Relaxed surfaces of BaCu2V2O8 (I-42d)

Miller indices refer to the conventional cell with roughly a = 12.7 Å, c = 8.1 Å. A slab's termination, or an adsorbate's site, needn't be the most stable one. Unless it was free, the lattice is the bulk crystal's, which may come from another functional.

A (100) slab (8 Ba, 16 Cu, 64 O and 16 V atoms, net moment 2 μB), relaxed in r2SCAN+U with the first 56 atoms held:
104
Lattice="8.0928 0 0 0 12.837 0 0 0 28.637" pbc="T T F"
V 1.012 1.262 9.859
V 5.058 5.156 9.859
V 1.012 7.084 9.859
V 5.058 12.171 9.859
O 8.002 8.067 10.719
O 6.161 11.188 10.719
O 2.176 2.22 10.799
O 3.894 4.199 10.799
Cu 6.125 8.44 10.81
O 4.199 8.688 10.849
O 1.87 10.567 10.849
Cu 8.038 10.815 10.81
O 0.26 0.27 10.978
O 4.243 0.314 11.022
Cu 4.101 2.259 11.047
Cu 1.968 4.16 11.047
O 1.826 6.105 11.022
O 5.809 6.148 10.978
O 5.979 2.35 11.42
O 0.091 4.069 11.42
V 3.035 9.628 11.806
V 7.081 3.209 12.403
O 2.284 8.51 12.799
O 6.266 8.465 12.755
O 3.786 10.746 12.799
O 7.896 10.79 12.755
Ba 2.023 0 13.069
Ba 6.07 0 13.069
Ba 0 6.418 13.069
Ba 4.046 6.418 13.069
O 3.786 2.091 13.339
O 2.284 4.327 13.339
O 7.896 2.047 13.382
O 6.266 4.372 13.382
V 7.081 9.628 13.734
V 3.035 3.209 14.331
O 0.091 8.768 14.717
O 5.979 10.487 14.717
O 1.826 6.732 15.115
Cu 1.968 8.677 15.091
Cu 4.101 10.578 15.091
O 4.243 12.523 15.115
O 5.809 6.689 15.16
O 0.26 12.567 15.16
Cu 8.038 2.022 15.328
O 1.87 2.27 15.288
O 4.199 4.149 15.288
Cu 6.125 4.396 15.328
O 3.894 8.638 15.338
O 2.176 10.617 15.338
O 6.161 1.649 15.418
O 8.002 4.77 15.418
V 5.058 0.666 16.278
V 1.012 5.753 16.278
V 5.058 7.681 16.278
V 1.012 11.575 16.278
Ba 2.161 8.928 6.111
O 7.741 8.694 6.778
Ba 6.135 6.687 7.025
O 4.181 8.084 6.975
O 6.193 10.854 7.122
O 2.106 11.008 7.201
V 2.699 2.236 7.7
O 4.32 2.524 7.939
O 1.734 3.6 7.867
V 7.075 9.792 7.914
O 2.002 0.755 8.474
O 0.216 6.049 8.701
O 5.846 0.423 8.822
Cu 5.993 2.28 8.806
Cu 0.105 4.167 8.809
O 4.253 6.108 8.81
Cu 4.038 8.411 8.831
O 6.251 4.226 8.863
O 6.003 8.701 8.892
O 0.229 10.667 8.927
Cu 2.079 10.868 8.939
O 2.086 8.102 9.011
O 3.89 11.14 9.132
O 7.904 2.277 9.173
O 2.179 4.723 17.007
O 6.258 8.696 16.964
O 3.983 1.681 17.128
O 0.064 2.283 17.246
O 5.84 4.248 17.21
Cu 3.99 4.449 17.197
Cu 2.03 1.99 17.308
O 0.222 6.841 17.316
Cu 0.078 8.697 17.327
Cu 5.964 10.585 17.329
O 7.911 10.644 17.273
O 1.814 12.527 17.328
O 5.851 12.465 17.438
O 4.068 7.173 17.662
V 7.087 3.374 18.224
O 1.75 8.942 18.195
O 4.336 10.017 18.272
V 3.371 8.653 18.437
O 3.962 4.593 18.935
O 7.969 4.437 19.016
Ba 8.025 0.268 19.113
O 1.887 1.663 19.165
O 6.42 2.278 19.362
Ba 3.905 2.511 20.026

A (100) slab with OH added as an adsorbate (8 Ba, 16 Cu, 1 H, 65 O and 16 V atoms, net moment 3 μB), relaxed in r2SCAN+U with the first 28 atoms held:
106
Lattice="8.0928 0 0 0 12.837 0 0 0 28.637" pbc="T T F"
Ba 2.161 8.928 6.111
O 7.741 8.694 6.778
Ba 6.135 6.687 7.025
O 4.181 8.084 6.975
O 6.193 10.854 7.122
O 2.106 11.008 7.201
V 2.699 2.236 7.7
O 4.32 2.524 7.939
O 1.734 3.6 7.867
V 7.075 9.792 7.914
O 2.002 0.755 8.474
O 0.216 6.049 8.701
O 5.846 0.423 8.822
Cu 5.993 2.28 8.806
Cu 0.105 4.167 8.809
O 4.253 6.108 8.81
Cu 4.038 8.411 8.831
O 6.251 4.226 8.863
O 6.003 8.701 8.892
O 0.229 10.667 8.927
Cu 2.079 10.868 8.939
O 2.086 8.102 9.011
O 3.89 11.14 9.132
O 7.904 2.277 9.173
V 1.012 1.262 9.859
V 5.058 5.156 9.859
V 1.012 7.084 9.859
V 5.058 12.171 9.859
O 6.175 11.195 10.725
O 2.109 2.216 10.841
O 3.883 4.152 10.79
O 8.003 8.038 10.757
Cu 6.138 8.449 10.816
O 4.217 8.679 10.825
O 1.887 10.554 10.846
Cu 8.028 10.748 10.822
O 0.401 0.11 10.855
O 1.858 6.111 11.033
O 5.809 6.144 10.98
O 4.232 0.317 11.059
Cu 4.093 2.239 11.136
Cu 1.979 4.177 11.12
O 5.979 2.379 11.431
O 0.101 4.091 11.439
V 3.081 9.622 11.77
V 7.089 3.221 12.425
O 6.243 8.434 12.803
O 2.311 8.506 12.766
O 3.83 10.748 12.776
O 7.885 10.744 12.75
Ba 6.016 0.002 13.14
Ba 0.066 6.409 13.084
Ba 4.041 6.38 13.051
Ba 2.042 12.803 13.072
O 3.752 2.053 13.344
O 7.863 2.032 13.397
O 2.281 4.309 13.364
O 6.304 4.395 13.407
V 7.063 9.618 13.741
V 3.01 3.166 14.369
O 0.081 8.757 14.734
O 5.99 10.54 14.726
Cu 1.994 8.653 14.935
Cu 4.097 10.63 14.997
O 1.956 6.746 15.054
O 0.224 12.488 15.064
O 3.99 8.703 15.164
O 2.178 10.543 15.218
O 4.142 12.536 15.194
O 1.849 2.24 15.309
O 4.247 4.045 15.289
Cu 6.204 4.354 15.338
Cu 7.998 1.976 15.363
O 5.52 6.527 15.412
O 6.125 1.513 15.52
O 8.041 4.915 15.473
V 0.979 11.475 16.162
V 1.168 5.801 16.31
V 4.974 7.8 16.275
V 4.965 0.624 16.42
O 2.277 4.687 16.991
O 6.288 8.665 16.989
O 5.908 4.157 17.209
Cu 4.079 4.415 17.186
O 7.877 10.632 17.223
O 1.778 12.45 17.197
O 3.944 1.705 17.256
Cu 2.01 1.938 17.337
O 0.075 2.216 17.258
Cu 5.954 10.55 17.316
O 0.468 6.894 17.39
Cu 0.112 8.717 17.362
O 5.768 12.414 17.547
O 3.843 7.393 17.602
O 4.267 10.075 18.144
V 7.131 3.314 18.266
O 1.742 9.11 18.271
V 3.337 8.766 18.594
O 4.058 4.646 18.916
O 8.032 4.376 19.04
Ba 8.051 0.148 19.096
O 1.876 1.585 19.184
O 6.452 2.225 19.399
Ba 3.9 2.528 20.003
O 3.615 8.354 20.312
H 3.325 7.457 20.522

A (100) slab with OH added as an adsorbate (8 Ba, 16 Cu, 1 H, 65 O and 16 V atoms, net moment 3 μB), relaxed in r2SCAN+U with the first 28 atoms held:
106
Lattice="8.0928 0 0 0 12.837 0 0 0 28.637" pbc="T T F"
Ba 2.161 8.928 6.111
O 7.741 8.694 6.778
Ba 6.135 6.687 7.025
O 4.181 8.084 6.975
O 6.193 10.854 7.122
O 2.106 11.008 7.201
V 2.699 2.236 7.7
O 4.32 2.524 7.939
O 1.734 3.6 7.867
V 7.075 9.792 7.914
O 2.002 0.755 8.474
O 0.216 6.049 8.701
O 5.846 0.423 8.822
Cu 5.993 2.28 8.806
Cu 0.105 4.167 8.809
O 4.253 6.108 8.81
Cu 4.038 8.411 8.831
O 6.251 4.226 8.863
O 6.003 8.701 8.892
O 0.229 10.667 8.927
Cu 2.079 10.868 8.939
O 2.086 8.102 9.011
O 3.89 11.14 9.132
O 7.904 2.277 9.173
V 1.012 1.262 9.859
V 5.058 5.156 9.859
V 1.012 7.084 9.859
V 5.058 12.171 9.859
O 6.176 11.196 10.723
O 2.109 2.22 10.837
O 3.883 4.155 10.793
O 8.005 8.039 10.759
Cu 6.139 8.446 10.814
O 4.218 8.67 10.819
O 1.887 10.551 10.847
Cu 8.028 10.75 10.822
O 0.401 0.111 10.857
O 1.859 6.113 11.033
O 5.811 6.143 10.979
O 4.234 0.32 11.058
Cu 4.091 2.24 11.135
Cu 1.978 4.179 11.118
O 5.976 2.385 11.436
O 0.102 4.091 11.439
V 3.089 9.621 11.763
V 7.09 3.225 12.427
O 6.241 8.436 12.8
O 2.327 8.509 12.774
O 3.855 10.748 12.751
O 7.879 10.753 12.751
Ba 4.04 6.379 13.042
Ba 6.013 0.009 13.137
Ba 0.072 6.417 13.094
Ba 2.035 12.789 13.08
O 3.739 2.059 13.342
O 7.857 2.033 13.402
O 2.271 4.318 13.366
O 6.311 4.403 13.408
V 7.054 9.626 13.737
V 3 3.172 14.367
O 0.071 8.771 14.742
O 5.979 10.546 14.717
Cu 1.997 8.683 14.934
Cu 4.09 10.643 14.969
O 1.957 6.771 15.076
O 2.163 10.601 15.084
O 0.223 12.506 15.095
O 3.983 8.725 15.218
O 4.132 12.548 15.177
O 1.839 2.25 15.311
O 4.245 4.049 15.279
Cu 6.204 4.369 15.336
Cu 7.99 1.973 15.366
O 5.535 6.533 15.377
O 6.123 1.496 15.542
O 8.031 4.959 15.493
V 0.989 11.457 16.149
V 1.173 5.823 16.329
V 4.984 7.783 16.276
V 4.943 0.617 16.422
O 2.271 4.692 16.99
O 6.271 8.667 17.007
O 3.928 1.713 17.243
O 5.903 4.163 17.201
Cu 4.073 4.4 17.176
Cu 0.095 8.736 17.224
O 7.829 10.656 17.197
O 1.801 12.407 17.196
Cu 1.999 1.942 17.333
O 0.068 2.224 17.26
O 0.515 6.926 17.44
Cu 5.914 10.536 17.386
O 3.894 7.36 17.623
O 1.895 9.253 17.579
O 5.698 12.396 17.576
V 7.122 3.325 18.265
O 4.345 9.978 18.421
V 3.218 8.759 18.477
O 4.05 4.598 18.906
O 8.022 4.394 19.033
Ba 8.028 0.15 19.06
O 1.866 1.57 19.175
O 6.449 2.234 19.395
Ba 3.891 2.501 20.009
O 2.771 8.326 20.147
H 2.184 7.557 20.19

A (100) slab with O added as an adsorbate (8 Ba, 16 Cu, 65 O and 16 V atoms, net moment 1.9 μB), relaxed in r2SCAN+U with the first 28 atoms held:
105
Lattice="8.0928 0 0 0 12.837 0 0 0 28.637" pbc="T T F"
Ba 2.161 8.928 6.111
O 7.741 8.694 6.778
Ba 6.135 6.687 7.025
O 4.181 8.084 6.975
O 6.193 10.854 7.122
O 2.106 11.008 7.201
V 2.699 2.236 7.7
O 4.32 2.524 7.939
O 1.734 3.6 7.867
V 7.075 9.792 7.914
O 2.002 0.755 8.474
O 0.216 6.049 8.701
O 5.846 0.423 8.822
Cu 5.993 2.28 8.806
Cu 0.105 4.167 8.809
O 4.253 6.108 8.81
Cu 4.038 8.411 8.831
O 6.251 4.226 8.863
O 6.003 8.701 8.892
O 0.229 10.667 8.927
Cu 2.079 10.868 8.939
O 2.086 8.102 9.011
O 3.89 11.14 9.132
O 7.904 2.277 9.173
V 1.012 1.262 9.859
V 5.058 5.156 9.859
V 1.012 7.084 9.859
V 5.058 12.171 9.859
O 6.174 11.197 10.729
O 2.11 2.214 10.844
O 3.882 4.15 10.784
O 8.003 8.038 10.758
Cu 6.138 8.448 10.816
O 4.218 8.683 10.83
O 1.889 10.554 10.849
Cu 8.027 10.746 10.822
O 0.401 0.107 10.853
O 1.857 6.109 11.033
O 5.809 6.143 10.983
O 4.229 0.314 11.058
Cu 4.093 2.237 11.124
Cu 1.979 4.176 11.116
O 5.978 2.38 11.414
O 0.104 4.085 11.446
V 3.081 9.623 11.776
V 7.084 3.213 12.419
O 7.882 10.737 12.75
O 6.244 8.43 12.805
O 2.311 8.504 12.769
O 3.822 10.747 12.792
Ba 4.041 6.385 13.04
Ba 0.06 6.404 13.085
Ba 2.042 12.806 13.056
Ba 6.003 12.826 13.141
O 3.777 2.04 13.328
O 7.847 2.012 13.389
O 2.303 4.298 13.351
O 6.301 4.384 13.404
V 7.067 9.611 13.744
V 3.027 3.149 14.349
O 0.09 8.749 14.73
O 5.988 10.53 14.731
Cu 2 8.639 14.947
O 1.966 6.726 15.046
Cu 4.101 10.612 15.011
O 0.227 12.468 15.039
O 3.987 8.681 15.192
O 4.131 12.522 15.214
Cu 7.994 1.953 15.341
O 1.854 2.207 15.254
O 4.262 4.011 15.29
Cu 6.21 4.343 15.336
O 2.191 10.528 15.277
O 5.545 6.504 15.377
O 6.12 1.488 15.541
O 8.045 4.907 15.475
V 0.98 11.489 16.167
V 1.183 5.781 16.306
V 4.992 7.756 16.273
V 4.959 0.602 16.44
O 2.285 4.645 16.968
O 6.299 8.638 16.977
O 0.102 2.189 17.229
O 5.921 4.121 17.208
Cu 4.083 4.36 17.182
O 7.877 10.635 17.201
O 1.731 12.504 17.215
O 3.944 1.674 17.305
Cu 2.032 1.924 17.279
Cu 5.945 10.521 17.32
O 0.514 6.89 17.39
Cu 0.12 8.714 17.372
O 3.908 7.313 17.618
O 5.76 12.387 17.557
V 7.165 3.285 18.237
O 4.323 10.045 18.252
O 1.674 9.139 18.386
V 3.293 8.748 18.496
O 4.046 4.542 18.913
O 8.074 4.36 18.982
Ba 8.009 0.051 19.095
O 1.766 1.806 19.221
O 6.519 2.201 19.399
O 2.267 0.673 19.947
Ba 4.062 2.495 20.103

A (100) slab with O added as an adsorbate (8 Ba, 16 Cu, 65 O and 16 V atoms, net moment 2 μB), relaxed in r2SCAN+U with the first 28 atoms held:
105
Lattice="8.0928 0 0 0 12.837 0 0 0 28.637" pbc="T T F"
Ba 2.161 8.928 6.111
O 7.741 8.694 6.778
Ba 6.135 6.687 7.025
O 4.181 8.084 6.975
O 6.193 10.854 7.122
O 2.106 11.008 7.201
V 2.699 2.236 7.7
O 4.32 2.524 7.939
O 1.734 3.6 7.867
V 7.075 9.792 7.914
O 2.002 0.755 8.474
O 0.216 6.049 8.701
O 5.846 0.423 8.822
Cu 5.993 2.28 8.806
Cu 0.105 4.167 8.809
O 4.253 6.108 8.81
Cu 4.038 8.411 8.831
O 6.251 4.226 8.863
O 6.003 8.701 8.892
O 0.229 10.667 8.927
Cu 2.079 10.868 8.939
O 2.086 8.102 9.011
O 3.89 11.14 9.132
O 7.904 2.277 9.173
V 1.012 1.262 9.859
V 5.058 5.156 9.859
V 1.012 7.084 9.859
V 5.058 12.171 9.859
O 6.175 11.198 10.722
O 2.11 2.212 10.845
O 3.882 4.138 10.775
O 8.005 8.037 10.759
Cu 6.138 8.428 10.815
O 4.223 8.67 10.814
O 1.888 10.563 10.845
Cu 8.024 10.732 10.819
O 0.394 0.111 10.852
O 1.861 6.105 11.025
O 5.807 6.134 10.986
O 4.238 0.319 11.066
Cu 4.095 2.237 11.128
Cu 1.987 4.178 11.112
O 5.975 2.399 11.456
O 0.113 4.086 11.451
V 3.083 9.61 11.755
V 7.093 3.237 12.44
O 2.302 8.493 12.738
O 7.876 10.729 12.741
O 6.242 8.395 12.8
O 3.835 10.731 12.76
Ba 2.052 12.741 13.025
Ba 0.114 6.422 13.089
Ba 4.097 6.44 13.15
Ba 6.029 12.807 13.13
O 3.745 2.045 13.365
O 7.868 2.035 13.403
O 2.306 4.3 13.39
O 6.339 4.428 13.43
V 7.057 9.594 13.733
V 3.037 3.169 14.386
O 0.086 8.745 14.71
O 5.985 10.523 14.705
Cu 2 8.653 14.934
O 0.213 12.521 15.023
O 1.967 6.743 15.058
O 3.974 8.643 15.102
O 2.138 10.56 15.149
Cu 4.087 10.586 15.051
O 4.169 12.528 15.213
Cu 7.993 1.94 15.333
O 4.299 4.02 15.275
O 1.858 2.225 15.362
Cu 6.241 4.399 15.358
O 6.105 1.537 15.546
O 8.063 4.936 15.529
O 5.423 6.489 15.613
V 0.967 11.486 16.111
V 1.207 5.831 16.344
V 4.934 0.647 16.416
V 4.914 7.849 16.389
O 2.332 4.681 16.976
O 6.314 8.681 17.018
O 0.152 2.131 17.234
O 5.951 4.073 17.222
Cu 4.131 4.424 17.168
Cu 5.95 10.582 17.238
O 7.857 10.702 17.187
O 1.779 12.455 17.154
O 3.854 1.758 17.253
Cu 2.001 1.94 17.257
O 0.551 6.941 17.416
O 4.123 10.201 17.427
Cu 0.12 8.772 17.464
O 5.757 12.48 17.54
O 3.841 7.497 17.711
V 7.191 3.263 18.254
V 3.32 9.092 18.514
O 1.622 9.29 18.457
O 4.114 4.623 18.894
Ba 8.06 0.006 19.03
O 1.894 1.644 19.02
O 8.084 4.32 19.034
O 6.509 2.169 19.372
Ba 3.967 2.552 19.968
O 3.874 9.264 20.009

A (100) slab with O2H added as an adsorbate (8 Ba, 16 Cu, 1 H, 66 O and 16 V atoms, net moment 3 μB), relaxed in r2SCAN+U with the first 28 atoms held:
107
Lattice="8.0928 0 0 0 12.837 0 0 0 28.637" pbc="T T F"
Ba 2.161 8.928 6.111
O 7.741 8.694 6.778
Ba 6.135 6.687 7.025
O 4.181 8.084 6.975
O 6.193 10.854 7.122
O 2.106 11.008 7.201
V 2.699 2.236 7.7
O 4.32 2.524 7.939
O 1.734 3.6 7.867
V 7.075 9.792 7.914
O 2.002 0.755 8.474
O 0.216 6.049 8.701
O 5.846 0.423 8.822
Cu 5.993 2.28 8.806
Cu 0.105 4.167 8.809
O 4.253 6.108 8.81
Cu 4.038 8.411 8.831
O 6.251 4.226 8.863
O 6.003 8.701 8.892
O 0.229 10.667 8.927
Cu 2.079 10.868 8.939
O 2.086 8.102 9.011
O 3.89 11.14 9.132
O 7.904 2.277 9.173
V 1.012 1.262 9.859
V 5.058 5.156 9.859
V 1.012 7.084 9.859
V 5.058 12.171 9.859
O 6.175 11.196 10.725
O 2.11 2.217 10.838
O 3.884 4.151 10.789
O 8.004 8.038 10.759
Cu 6.137 8.443 10.816
O 4.219 8.677 10.823
O 1.888 10.552 10.847
Cu 8.027 10.745 10.822
O 0.4 0.111 10.857
O 1.862 6.113 11.03
O 5.809 6.144 10.98
O 4.233 0.317 11.059
Cu 4.093 2.238 11.132
Cu 1.98 4.179 11.115
O 5.978 2.381 11.426
O 0.102 4.092 11.426
V 3.084 9.62 11.769
V 7.09 3.226 12.416
O 6.241 8.43 12.808
O 2.319 8.504 12.77
O 3.836 10.745 12.774
O 7.879 10.74 12.751
Ba 6.02 0.003 13.136
Ba 0.076 6.413 13.081
Ba 4.047 6.379 13.062
Ba 2.045 12.798 13.066
O 3.741 2.054 13.335
O 7.862 2.041 13.393
O 2.27 4.313 13.353
O 6.305 4.407 13.39
V 7.059 9.617 13.744
V 3 3.17 14.357
O 0.082 8.761 14.741
O 5.985 10.539 14.73
Cu 1.996 8.661 14.947
Cu 4.094 10.632 14.997
O 1.96 6.753 15.06
O 0.218 12.499 15.056
O 3.974 8.711 15.22
O 2.172 10.56 15.193
O 4.139 12.542 15.182
O 1.843 2.249 15.306
O 4.244 4.051 15.26
Cu 6.207 4.361 15.315
Cu 7.994 1.986 15.359
O 5.501 6.524 15.431
O 6.123 1.516 15.514
O 8.042 4.923 15.459
V 0.978 11.485 16.148
V 1.166 5.804 16.307
V 4.966 7.79 16.314
V 4.959 0.63 16.41
O 2.276 4.689 16.982
O 6.292 8.668 16.996
O 3.941 1.712 17.244
O 5.91 4.157 17.177
Cu 4.084 4.414 17.156
O 7.877 10.641 17.209
O 1.779 12.459 17.183
Cu 2.008 1.95 17.333
O 0.068 2.227 17.257
Cu 0.112 8.722 17.302
Cu 5.953 10.552 17.313
O 0.464 6.899 17.387
O 5.756 12.414 17.538
O 3.891 7.368 17.668
O 1.804 9.134 18.076
O 4.323 10.046 18.247
V 7.116 3.327 18.259
V 3.322 8.766 18.627
O 4.089 4.625 18.884
O 8.016 4.394 19.026
Ba 8.043 0.169 19.069
O 1.878 1.587 19.181
O 6.442 2.236 19.394
Ba 3.884 2.562 20.017
O 4.454 8.026 20.421
O 3.124 8.621 20.447
H 5.007 8.748 20.762

A (100) slab with O2H added as an adsorbate (8 Ba, 16 Cu, 1 H, 66 O and 16 V atoms, net moment 3 μB), relaxed in r2SCAN+U with the first 28 atoms held:
107
Lattice="8.0928 0 0 0 12.837 0 0 0 28.637" pbc="T T F"
Ba 2.161 8.928 6.111
O 7.741 8.694 6.778
Ba 6.135 6.687 7.025
O 4.181 8.084 6.975
O 6.193 10.854 7.122
O 2.106 11.008 7.201
V 2.699 2.236 7.7
O 4.32 2.524 7.939
O 1.734 3.6 7.867
V 7.075 9.792 7.914
O 2.002 0.755 8.474
O 0.216 6.049 8.701
O 5.846 0.423 8.822
Cu 5.993 2.28 8.806
Cu 0.105 4.167 8.809
O 4.253 6.108 8.81
Cu 4.038 8.411 8.831
O 6.251 4.226 8.863
O 6.003 8.701 8.892
O 0.229 10.667 8.927
Cu 2.079 10.868 8.939
O 2.086 8.102 9.011
O 3.89 11.14 9.132
O 7.904 2.277 9.173
V 1.012 1.262 9.859
V 5.058 5.156 9.859
V 1.012 7.084 9.859
V 5.058 12.171 9.859
O 6.176 11.196 10.724
O 2.109 2.217 10.838
O 3.884 4.151 10.789
O 8.004 8.038 10.76
Cu 6.137 8.441 10.817
O 4.218 8.676 10.824
O 1.888 10.55 10.849
Cu 8.027 10.744 10.822
O 0.401 0.11 10.856
O 1.863 6.113 11.029
O 5.809 6.144 10.98
O 4.234 0.317 11.059
Cu 4.093 2.239 11.132
Cu 1.981 4.179 11.115
O 5.979 2.383 11.428
O 0.102 4.094 11.424
V 3.085 9.618 11.771
V 7.09 3.23 12.416
O 6.239 8.426 12.81
O 2.32 8.503 12.774
O 3.839 10.743 12.773
O 7.878 10.734 12.752
Ba 6.025 0.004 13.133
Ba 0.084 6.414 13.083
Ba 4.053 6.378 13.069
Ba 2.05 12.797 13.061
O 3.741 2.054 13.332
O 7.865 2.045 13.39
O 2.272 4.315 13.352
O 6.309 4.412 13.393
V 7.056 9.613 13.746
V 3.001 3.17 14.355
O 0.078 8.758 14.744
O 5.985 10.539 14.731
Cu 1.995 8.664 14.942
Cu 4.094 10.634 14.994
O 0.223 12.51 15.05
O 1.962 6.755 15.06
O 3.97 8.715 15.225
O 2.171 10.565 15.186
O 4.143 12.543 15.181
O 1.845 2.251 15.306
O 4.246 4.049 15.258
Cu 6.209 4.361 15.317
Cu 7.996 1.986 15.357
O 6.123 1.522 15.508
O 8.042 4.932 15.466
O 5.487 6.52 15.456
V 0.979 11.492 16.143
V 1.169 5.809 16.312
V 4.954 7.795 16.328
V 4.962 0.635 16.406
O 2.279 4.695 16.985
O 6.28 8.678 17.001
O 3.942 1.715 17.24
O 5.91 4.146 17.177
Cu 4.086 4.408 17.154
O 7.869 10.65 17.193
O 1.78 12.46 17.184
Cu 2.01 1.952 17.33
O 0.071 2.222 17.256
Cu 0.108 8.73 17.292
Cu 5.95 10.565 17.307
O 0.473 6.91 17.391
O 5.764 12.428 17.538
O 3.875 7.399 17.687
O 1.787 9.173 18.086
O 4.31 10.089 18.227
V 7.119 3.321 18.258
V 3.31 8.812 18.623
O 4.092 4.623 18.881
O 8.018 4.393 19.02
Ba 8.051 0.172 19.073
O 1.884 1.592 19.179
O 6.448 2.233 19.397
Ba 3.892 2.56 20.015
O 4.485 8.172 20.436
O 3.133 8.709 20.443
H 5.008 8.95 20.685

A (100) slab with OH added as an adsorbate (8 Ba, 16 Cu, 1 H, 65 O and 16 V atoms, net moment 2.8 μB), relaxed in r2SCAN+U with the first 28 atoms held:
106
Lattice="8.0928 0 0 0 12.837 0 0 0 28.637" pbc="T T F"
Ba 2.161 8.928 6.111
O 7.741 8.694 6.778
Ba 6.135 6.687 7.025
O 4.181 8.084 6.975
O 6.193 10.854 7.122
O 2.106 11.008 7.201
V 2.699 2.236 7.7
O 4.32 2.524 7.939
O 1.734 3.6 7.867
V 7.075 9.792 7.914
O 2.002 0.755 8.474
O 0.216 6.049 8.701
O 5.846 0.423 8.822
Cu 5.993 2.28 8.806
Cu 0.105 4.167 8.809
O 4.253 6.108 8.81
Cu 4.038 8.411 8.831
O 6.251 4.226 8.863
O 6.003 8.701 8.892
O 0.229 10.667 8.927
Cu 2.079 10.868 8.939
O 2.086 8.102 9.011
O 3.89 11.14 9.132
O 7.904 2.277 9.173
V 1.012 1.262 9.859
V 5.058 5.156 9.859
V 1.012 7.084 9.859
V 5.058 12.171 9.859
O 6.177 11.191 10.709
O 0.397 0.104 10.843
O 2.109 2.21 10.849
O 3.879 4.149 10.783
O 8.007 8.041 10.757
Cu 6.138 8.427 10.818
O 4.221 8.666 10.799
O 1.891 10.546 10.843
Cu 8.027 10.728 10.819
O 1.864 6.114 11.025
O 5.812 6.134 10.981
O 4.249 0.324 11.065
Cu 4.098 2.247 11.138
Cu 1.983 4.183 11.125
O 5.974 2.415 11.444
O 0.109 4.108 11.443
V 3.09 9.604 11.761
V 7.09 3.255 12.436
O 7.877 10.722 12.729
O 6.225 8.389 12.79
O 2.344 8.49 12.77
O 3.849 10.729 12.753
Ba 2.103 12.789 12.991
Ba 0.12 6.423 13.125
Ba 4.094 6.406 13.122
Ba 6.068 12.817 13.134
O 3.761 2.077 13.362
O 7.873 2.062 13.383
O 2.304 4.327 13.39
O 6.345 4.43 13.456
V 7.055 9.587 13.721
V 3.024 3.181 14.392
O 0.088 8.722 14.66
O 5.982 10.522 14.689
O 0.298 12.585 14.91
Cu 1.99 8.656 14.99
Cu 4.105 10.611 15.011
O 1.986 6.758 15.091
O 2.183 10.533 15.222
O 4.136 12.531 15.177
Cu 8.007 1.93 15.33
O 1.852 2.256 15.328
O 4.282 4.034 15.319
O 4.007 8.7 15.254
Cu 6.237 4.384 15.394
O 6.128 1.481 15.52
O 5.51 6.5 15.51
O 8.044 5.006 15.598
V 0.974 11.556 16.065
V 4.948 0.608 16.404
V 1.207 5.874 16.395
V 4.984 7.788 16.379
O 2.324 4.705 17
O 7.829 10.788 16.95
O 6.301 8.603 17.134
O 0.078 2.102 17.229
Cu 4.108 4.387 17.204
O 1.737 12.509 17.2
O 3.93 1.704 17.268
Cu 1.991 1.829 17.307
O 5.929 4.056 17.26
Cu 5.966 10.509 17.434
O 0.622 7.032 17.47
O 5.703 12.407 17.548
O 3.832 7.358 17.677
Cu 7.992 8.636 18.197
O 4.23 10.115 18.221
V 7.18 3.195 18.266
V 3.228 8.811 18.544
O 1.627 9.186 18.84
O 4.064 4.587 18.939
O 0.019 4.248 19.024
Ba 7.937 12.631 19.024
O 1.863 1.556 19.138
O 6.522 2.105 19.412
O 7.148 9.95 19.378
H 6.511 9.499 19.941
Ba 4.05 2.49 19.953

A (100) slab with OH added as an adsorbate (8 Ba, 16 Cu, 1 H, 65 O and 16 V atoms, net moment 1 μB), relaxed in r2SCAN+U with the first 28 atoms held:
106
Lattice="8.0928 0 0 0 12.837 0 0 0 28.637" pbc="T T F"
Ba 2.161 8.928 6.111
O 7.741 8.694 6.778
Ba 6.135 6.687 7.025
O 4.181 8.084 6.975
O 6.193 10.854 7.122
O 2.106 11.008 7.201
V 2.699 2.236 7.7
O 4.32 2.524 7.939
O 1.734 3.6 7.867
V 7.075 9.792 7.914
O 2.002 0.755 8.474
O 0.216 6.049 8.701
O 5.846 0.423 8.822
Cu 5.993 2.28 8.806
Cu 0.105 4.167 8.809
O 4.253 6.108 8.81
Cu 4.038 8.411 8.831
O 6.251 4.226 8.863
O 6.003 8.701 8.892
O 0.229 10.667 8.927
Cu 2.079 10.868 8.939
O 2.086 8.102 9.011
O 3.89 11.14 9.132
O 7.904 2.277 9.173
V 1.012 1.262 9.859
V 5.058 5.156 9.859
V 1.012 7.084 9.859
V 5.058 12.171 9.859
O 6.176 11.195 10.714
O 0.393 0.106 10.844
O 3.879 4.147 10.787
O 8.008 8.038 10.76
Cu 6.137 8.425 10.814
O 4.22 8.663 10.812
O 1.891 10.547 10.849
Cu 8.025 10.72 10.816
O 2.109 2.209 10.854
O 1.864 6.109 11.029
O 5.813 6.132 10.983
O 4.248 0.326 11.069
Cu 4.097 2.245 11.134
Cu 1.982 4.182 11.119
O 5.97 2.414 11.461
O 0.11 4.101 11.46
V 3.088 9.599 11.764
V 7.083 3.258 12.449
O 7.87 10.708 12.728
O 6.221 8.378 12.792
O 2.339 8.484 12.773
O 3.849 10.727 12.756
Ba 2.098 12.768 12.972
Ba 0.119 6.425 13.12
Ba 4.096 6.415 13.113
Ba 6.069 12.809 13.136
O 3.756 2.069 13.391
O 7.858 2.068 13.411
O 2.308 4.315 13.409
O 6.339 4.44 13.461
V 7.044 9.579 13.721
V 3.035 3.184 14.413
O 0.075 8.719 14.669
O 5.968 10.516 14.683
O 0.284 12.596 14.885
Cu 1.981 8.649 14.979
Cu 4.091 10.6 14.994
O 1.982 6.753 15.095
O 2.167 10.524 15.18
O 4.143 12.524 15.188
Cu 7.99 1.925 15.344
O 4.29 4.036 15.322
O 3.999 8.692 15.256
O 1.85 2.261 15.384
Cu 6.242 4.396 15.4
O 5.512 6.499 15.523
O 6.107 1.487 15.583
O 8.054 4.983 15.598
V 0.944 11.536 16.03
V 4.901 0.614 16.422
V 1.203 5.874 16.4
V 4.978 7.789 16.385
O 7.785 10.819 16.949
O 2.324 4.726 17.032
O 6.281 8.619 17.146
O 1.75 12.459 17.135
O 0.137 2.113 17.242
Cu 4.115 4.398 17.223
O 3.834 1.746 17.252
Cu 1.975 1.897 17.272
O 5.939 4.048 17.263
O 0.583 7.02 17.466
Cu 5.943 10.531 17.474
O 5.644 12.436 17.58
O 3.825 7.364 17.685
Cu 7.977 8.644 18.184
O 4.208 10.132 18.242
V 7.177 3.205 18.291
V 3.22 8.815 18.552
O 1.612 9.169 18.83
O 1.864 1.583 19.03
O 4.099 4.572 18.959
Ba 8.015 12.651 18.999
O 8.048 4.262 19.103
O 6.488 2.096 19.381
O 7.14 9.964 19.373
Ba 3.955 2.434 19.943
H 6.548 9.504 19.975
